Relaxed surfaces of Zr5N4O4 (F-43m)

Miller indices refer to the conventional cell with roughly a = 9.1 Å. A slab's termination, or an adsorbate's site, needn't be the most stable one. Unless it was free, the lattice is the bulk crystal's, which may come from another functional.

A (100) slab (12 N, 12 O and 15 Zr atoms), relaxed in r2SCAN:
39
Lattice="6.4618 0 0 0 6.4618 0 0 0 26.5748" pbc="T T F"
N 1.786 0 7.655
N 4.676 0 7.655
Zr 3.231 1.533 7.745
Zr 3.231 4.928 7.745
O 1.892 3.231 7.754
O 4.57 3.231 7.754
Zr 0 0 8.698
O 3.231 1.86 9.711
O 3.231 4.602 9.711
Zr 1.584 3.231 9.842
Zr 4.878 3.231 9.842
N 0 1.742 9.948
N 0 4.72 9.948
N 1.51 3.231 12.066
N 4.952 3.231 12.066
Zr 0 1.609 12.156
Zr 0 4.853 12.156
O 1.359 0 12.324
O 5.103 0 12.324
Zr 3.231 3.231 13.287
O 0 1.359 14.251
O 0 5.103 14.251
Zr 1.609 0 14.419
Zr 4.853 0 14.419
N 3.231 1.51 14.509
N 3.231 4.952 14.509
N 1.742 0 16.627
N 4.72 0 16.627
Zr 3.231 1.584 16.733
Zr 3.231 4.878 16.733
O 1.86 3.231 16.863
O 4.602 3.231 16.863
Zr 0 0 17.876
O 3.231 1.892 18.821
Zr 1.533 3.231 18.83
Zr 4.928 3.231 18.83
O 3.231 4.57 18.821
N 0 1.786 18.92
N 0 4.676 18.92
